Relaxed crystal structures

PtSe (R-3m), relaxed in r2SCAN:
{"group": "R-3m", "cell": {"a": 3.759, "c": 19.873}, "sites": [["Pt", "6c", 0, 0, 0.3736], ["Se", "6c", 0, 0, 0.097]]}

PtSe (R-3m), relaxed in LDA:
{"group": "R-3m", "cell": {"a": 3.71, "c": 18.903}, "sites": [["Pt", "6c", 0, 0, 0.3749], ["Se", "6c", 0, 0, 0.1013]]}

PtHg (P6/mmm), relaxed in r2SCAN:
{"group": "P6/mmm", "cell": {"a": 5.595, "c": 4.592}, "sites": [["Pt", "3f", 0.5, 0, 0], ["Hg", "1a", 0, 0, 0], ["Hg", "2d", "1/3", "2/3", 0.5]]}

PtHg (P63/mmc), relaxed in r2SCAN:
{"group": "P6_3/mmc", "cell": {"a": 4.191, "c": 5.466}, "sites": [["Pt", "2a", 0, 0, 0], ["Hg", "2c", "1/3", "2/3", 0.25]]}

PtHg (C2/m), relaxed in r2SCAN:
{"group": "C2/m", "cell": {"a": 12.71, "b": 4.578, "c": 5.573, "beta": 105.02}, "sites": [["Pt", "2a", 0, 0, 0], ["Pt", "2c", 0, 0, 0.5], ["Pt", "4i", 0.2005, 0, 0.3555], ["Hg", "4i", 0.1983, 0, 0.8522], ["Hg", "4i", 0.4297, 0, 0.7019]]}

PtHg (P4/n), relaxed in r2SCAN:
{"group": "P4/n", "origin": 1, "cell": {"a": 6.264, "c": 12.374}, "sites": [["Pt", "2c", 0, 0.5, 0.088], ["Pt", "8g", 0.4025, 0.702, 0.0782], ["Pt", "2c", 0, 0.5, 0.3775], ["Hg", "8g", 0.1607, 0.8244, 0.2517], ["Hg", "4e", 0.25, 0.25, 0.5]]}
